Relaxed structures: Fm-3m TmN(100) on P63/mmc WSe2(0001)

5 cells of TmN(100) on 6 of WSe2(0001), with [011] along [11-20]; the film is strained by +1.5% and −2.3% in the plane and +0.3% along its normal. The learned potential PET-MAD placed the film on the substrate, for up to three pairs of terminations. DFT then relaxed up to 6 Å on each side of the interface, with the rest of the substrate held and the rest of the film rigid, and the same atoms of each slab alone.

The interface (50 N, 48 Se, 50 Tm and 24 W atoms), relaxed in r2SCAN+rVV10:
172
Lattice="3.2993 0 0 0 17.1438 0 0 0 61.44" pbc="T T F"
Se 1.656 0.946 6.668
Se 0.006 3.803 6.668
Se 1.656 6.66 6.668
Se 0.006 9.517 6.668
Se 1.656 12.375 6.668
Se 0.006 15.232 6.668
W 0.004 1.898 8.332
W 1.653 4.755 8.332
W 0.004 7.613 8.332
W 1.653 10.47 8.332
W 0.004 13.327 8.332
W 1.653 16.185 8.332
Se 1.653 0.945 9.992
Se 0.004 3.802 9.992
Se 1.653 6.66 9.992
Se 0.004 9.517 9.992
Se 1.653 12.374 9.992
Se 0.004 15.232 9.992
Se 0 1.905 13.308
Se 1.65 4.762 13.308
Se 0 7.619 13.308
Se 1.65 10.477 13.308
Se 0 13.334 13.308
Se 1.65 16.191 13.308
W 1.65 0.952 14.975
W 0 3.81 14.975
W 1.65 6.667 14.975
W 0 9.524 14.975
W 1.65 12.382 14.975
W 0 15.239 14.975
Se 0 1.905 16.641
Se 1.65 4.762 16.641
Se 0 7.619 16.641
Se 1.65 10.477 16.641
Se 0 13.334 16.641
Se 1.65 16.191 16.641
Se 1.65 0.952 19.85
Se 0 3.81 19.85
Se 1.65 6.667 19.85
Se 0 9.524 19.85
Se 1.65 12.382 19.85
Se 0 15.239 19.85
W 0 1.905 21.516
W 1.65 4.762 21.516
W 0 7.619 21.516
W 1.65 10.477 21.516
W 0 13.334 21.516
W 1.65 16.191 21.516
Se 1.65 0.952 23.182
Se 0 3.81 23.182
Se 1.65 6.667 23.182
Se 0 9.524 23.182
Se 1.65 12.382 23.182
Se 0 15.239 23.182
Se 3.296 1.938 26.438
Se 3.295 13.315 26.418
Se 1.631 16.204 26.382
Se 1.631 4.783 26.518
Se 3.292 7.616 26.547
Se 1.631 10.453 26.5
W 3.28 15.247 28.045
W 1.647 0.945 28.076
W 1.646 12.401 28.109
W 3.28 3.797 28.163
W 1.643 6.665 28.214
W 3.279 9.54 28.19
Se 1.624 16.177 29.723
Se 0.002 1.849 29.776
Se 1.625 10.538 29.836
Se 0.003 13.382 29.76
Se 1.627 4.729 29.851
Se 3.294 7.639 29.875
Tm 0.759 0.874 32.955
N 2.405 2.592 33.013
Tm 0.776 4.304 32.957
N 2.419 6.015 33.019
Tm 0.759 7.725 32.961
N 2.425 9.433 33.019
Tm 0.775 11.147 32.958
N 2.4 12.861 33.014
Tm 0.764 14.578 32.956
N 2.433 16.3 33.01
N 0.765 0.869 35.284
Tm 2.416 2.585 35.302
N 0.768 4.298 35.292
Tm 2.418 6.012 35.306
N 0.766 7.725 35.298
Tm 2.417 9.438 35.306
N 0.767 11.153 35.291
Tm 2.417 12.866 35.302
N 0.766 14.583 35.283
Tm 2.416 16.298 35.3
Tm 0.767 0.868 37.693
N 2.416 2.583 37.693
Tm 0.767 4.297 37.693
N 2.416 6.011 37.693
Tm 0.767 7.726 37.693
N 2.416 9.44 37.693
Tm 0.767 11.154 37.693
N 2.416 12.869 37.693
Tm 0.767 14.583 37.693
N 2.416 16.298 37.693
N 0.767 0.868 40.089
Tm 2.416 2.583 40.089
N 0.767 4.297 40.089
Tm 2.416 6.011 40.089
N 0.767 7.726 40.089
Tm 2.416 9.44 40.089
N 0.767 11.154 40.089
Tm 2.416 12.869 40.089
N 0.767 14.583 40.089
Tm 2.416 16.298 40.089
Tm 0.767 0.868 42.485
N 2.416 2.583 42.485
Tm 0.767 4.297 42.485
N 2.416 6.011 42.485
Tm 0.767 7.726 42.485
N 2.416 9.44 42.485
Tm 0.767 11.154 42.485
N 2.416 12.869 42.485
Tm 0.767 14.583 42.485
N 2.416 16.298 42.485
N 0.767 0.868 44.881
Tm 2.416 2.583 44.881
N 0.767 4.297 44.881
Tm 2.416 6.011 44.881
N 0.767 7.726 44.881
Tm 2.416 9.44 44.881
N 0.767 11.154 44.881
Tm 2.416 12.869 44.881
N 0.767 14.583 44.881
Tm 2.416 16.298 44.881
Tm 0.767 0.868 47.278
N 2.416 2.583 47.278
Tm 0.767 4.297 47.278
N 2.416 6.011 47.278
Tm 0.767 7.726 47.278
N 2.416 9.44 47.278
Tm 0.767 11.154 47.278
N 2.416 12.869 47.278
Tm 0.767 14.583 47.278
N 2.416 16.298 47.278
N 0.767 0.868 49.674
Tm 2.416 2.583 49.674
N 0.767 4.297 49.674
Tm 2.416 6.011 49.674
N 0.767 7.726 49.674
Tm 2.416 9.44 49.674
N 0.767 11.154 49.674
Tm 2.416 12.869 49.674
N 0.767 14.583 49.674
Tm 2.416 16.298 49.674
Tm 0.768 0.867 52.167
N 2.414 2.583 52.185
Tm 0.768 4.296 52.167
N 2.414 6.012 52.185
Tm 0.768 7.725 52.167
N 2.414 9.441 52.185
Tm 0.768 11.153 52.167
N 2.414 12.87 52.185
Tm 0.768 14.582 52.167
N 2.414 16.298 52.185
N 0.764 0.866 54.538
N 0.764 4.294 54.538
N 0.764 7.723 54.538
N 0.764 11.152 54.538
N 0.764 14.581 54.538
Tm 2.417 2.58 54.593
Tm 2.417 6.009 54.593
Tm 2.417 9.438 54.593
Tm 2.417 12.866 54.593
Tm 2.417 16.295 54.593

The strained slab of Fm-3m TmN(100) alone (50 N and 50 Tm atoms), relaxed in r2SCAN+rVV10:
100
Lattice="3.2993 0 0 0 17.1438 0 0 0 35.84" pbc="T T F"
Tm 0.766 0.868 7.205
N 2.415 2.583 7.241
Tm 0.766 4.297 7.205
N 2.415 6.011 7.241
Tm 0.766 7.726 7.205
N 2.415 9.44 7.241
Tm 0.766 11.155 7.205
N 2.415 12.869 7.241
Tm 0.766 14.583 7.205
N 2.415 16.298 7.241
N 0.765 0.869 9.52
Tm 2.416 2.583 9.537
N 0.766 4.297 9.52
Tm 2.416 6.011 9.537
N 0.766 7.726 9.52
Tm 2.416 9.44 9.537
N 0.766 11.155 9.52
Tm 2.416 12.869 9.537
N 0.765 14.584 9.52
Tm 2.416 16.298 9.537
Tm 0.766 0.869 11.929
N 2.416 2.583 11.929
Tm 0.766 4.297 11.929
N 2.416 6.012 11.929
Tm 0.766 7.726 11.929
N 2.416 9.44 11.929
Tm 0.766 11.155 11.929
N 2.416 12.869 11.929
Tm 0.766 14.584 11.929
N 2.416 16.298 11.929
N 0.766 0.869 14.325
Tm 2.416 2.583 14.325
N 0.766 4.297 14.325
Tm 2.416 6.012 14.325
N 0.766 7.726 14.325
Tm 2.416 9.44 14.325
N 0.766 11.155 14.325
Tm 2.416 12.869 14.325
N 0.766 14.584 14.325
Tm 2.416 16.298 14.325
Tm 0.766 0.869 16.721
N 2.416 2.583 16.721
Tm 0.766 4.297 16.721
N 2.416 6.012 16.721
Tm 0.766 7.726 16.721
N 2.416 9.44 16.721
Tm 0.766 11.155 16.721
N 2.416 12.869 16.721
Tm 0.766 14.584 16.721
N 2.416 16.298 16.721
N 0.766 0.869 19.118
Tm 2.416 2.583 19.118
N 0.766 4.297 19.118
Tm 2.416 6.012 19.118
N 0.766 7.726 19.118
Tm 2.416 9.44 19.118
N 0.766 11.155 19.118
Tm 2.416 12.869 19.118
N 0.766 14.584 19.118
Tm 2.416 16.298 19.118
Tm 0.766 0.869 21.514
N 2.416 2.583 21.514
Tm 0.766 4.297 21.514
N 2.416 6.012 21.514
Tm 0.766 7.726 21.514
N 2.416 9.44 21.514
Tm 0.766 11.155 21.514
N 2.416 12.869 21.514
Tm 0.766 14.584 21.514
N 2.416 16.298 21.514
N 0.766 0.869 23.91
Tm 2.416 2.583 23.91
N 0.766 4.297 23.91
Tm 2.416 6.012 23.91
N 0.766 7.726 23.91
Tm 2.416 9.44 23.91
N 0.766 11.155 23.91
Tm 2.416 12.869 23.91
N 0.766 14.584 23.91
Tm 2.416 16.298 23.91
Tm 0.767 0.867 26.404
N 2.413 2.584 26.421
Tm 0.767 4.296 26.404
N 2.413 6.012 26.421
Tm 0.767 7.725 26.404
N 2.413 9.441 26.421
Tm 0.767 11.154 26.404
N 2.413 12.87 26.421
Tm 0.767 14.582 26.404
N 2.413 16.299 26.421
N 0.763 0.866 28.774
Tm 2.416 2.581 28.829
N 0.763 4.295 28.774
Tm 2.416 6.009 28.829
N 0.763 7.723 28.774
Tm 2.416 9.438 28.829
N 0.763 11.152 28.774
Tm 2.416 12.867 28.829
N 0.763 14.581 28.774
Tm 2.416 16.296 28.829
